Relaxed crystal structures

MgAl2S4 (P63mc), relaxed in r2SCAN+rVV10:
{"group": "P6_3mc", "cell": {"a": 3.686, "c": 24.414}, "sites": [["Al", "2a", 0, 0, 0], ["Mg", "2b", "1/3", "2/3", 0.1448], ["Al", "2b", "1/3", "2/3", 0.7893], ["S", "2a", 0, 0, 0.0883], ["S", "2a", 0, 0, 0.3282], ["S", "2b", "1/3", "2/3", 0.7011], ["S", "2b", "1/3", "2/3", 0.9611]]}

Cu2MoS4 (P-42m), relaxed in r2SCAN+rVV10:
{"group": "P-42m", "cell": {"a": 5.36, "c": 5.165}, "sites": [["Mo", "1a", 0, 0, 0], ["Cu", "2e", 0.5, 0, 0], ["S", "4n", 0.2404, 0.2404, 0.2495]]}

PbSb2S4 (R-3m), relaxed in r2SCAN+rVV10:
{"group": "R-3m", "cell": {"a": 3.966, "c": 38.262}, "sites": [["Pb", "3a", 0, 0, 0], ["Sb", "6c", 0, 0, 0.4278], ["S", "6c", 0, 0, 0.2855], ["S", "6c", 0, 0, 0.1302]]}

Sn2SiS4 (P2/c), relaxed in r2SCAN+rVV10:
{"group": "P2/c", "cell": {"a": 5.73, "b": 11.365, "c": 5.663, "beta": 91.25}, "sites": [["Si", "2e", 0, -0.0004, 0.25], ["S", "4g", 0.2025, 0.0983, 0.0048], ["Sn", "2e", 0, 0.3746, 0.25], ["Sn", "2f", 0.5, 0.6305, 0.25], ["S", "2e", 0, 0.6003, 0.25], ["S", "2f", 0.5, 0.4045, 0.25]]}

Sn2SiS4 (C2/c), relaxed in r2SCAN+rVV10:
{"group": "C2/c", "cell": {"a": 23.142, "b": 5.77, "c": 5.61, "beta": 103.35}, "sites": [["Sn", "8f", 0.1818, 0.2403, 0.1843], ["Si", "4e", 0, 0, 0.25], ["S", "8f", 0.0494, 0.2037, 0.547], ["S", "8f", 0.2051, 0.2146, 0.7071]]}

Pb2SiS4 (Ibam), relaxed in r2SCAN:
{"group": "Ibam", "cell": {"a": 5.92, "b": 24.117, "c": 5.759}, "sites": [["Pb", "8j", 0.2481, 0.187, 0], ["Si", "4a", 0, 0, 0.25], ["S", "8j", 0.1909, 0.953, 0], ["S", "8j", 0.2489, 0.7972, 0]]}

Pb2GeS4 (Ibam), relaxed in r2SCAN:
{"group": "Ibam", "cell": {"a": 5.922, "b": 24.37, "c": 5.905}, "sites": [["Pb", "8j", 0.2471, 0.189, 0], ["Ge", "4a", 0, 0, 0.25], ["S", "8j", 0.1972, 0.9507, 0], ["S", "8j", 0.2496, 0.7978, 0]]}

Sn2GeS4 (Cc), relaxed in r2SCAN:
{"group": "Ia", "cell": {"a": 5.912, "b": 23.204, "c": 5.893, "beta": 95.78}, "sites": [["Ge", "4a", 0.25, -0.0001, 0], ["S", "4a", 0.0195, 0.9485, 0.2005], ["S", "4a", 0.9803, 0.0517, 0.8006], ["Sn", "4a", 1.1204, 0.1857, 0.3187], ["Sn", "4a", 0.6202, 0.1859, 0.8173], ["S", "4a", 0.6757, 0.2047, 0.2644], ["S", "4a", 0.1739, 0.2051, 0.7679]]}

Pb2GeS4 (C2/c), relaxed in r2SCAN:
{"group": "C2/c", "cell": {"a": 8.385, "b": 23.256, "c": 5.927, "beta": 134.83}, "sites": [["Pb", "4e", 0, 0.1866, 0.25], ["Pb", "4e", 0, 0.6896, 0.25], ["Ge", "4e", 0, 0.4992, 0.25], ["S", "4e", 0, 0.301, 0.25], ["S", "4e", 0, 0.8051, 0.25], ["S", "8f", 0.1992, 0.4492, 0.7006]]}

Pb2GeS4 (C2/c), relaxed in r2SCAN+rVV10:
{"group": "C2/c", "cell": {"a": 8.334, "b": 22.311, "c": 5.902, "beta": 135.05}, "sites": [["Pb", "4e", 0, 0.1825, 0.25], ["Pb", "4e", 0, 0.688, 0.25], ["Ge", "4e", 0, 0.4987, 0.25], ["S", "4e", 0, 0.3017, 0.25], ["S", "4e", 0, 0.8088, 0.25], ["S", "8f", 0.2059, 0.4479, 0.7086]]}
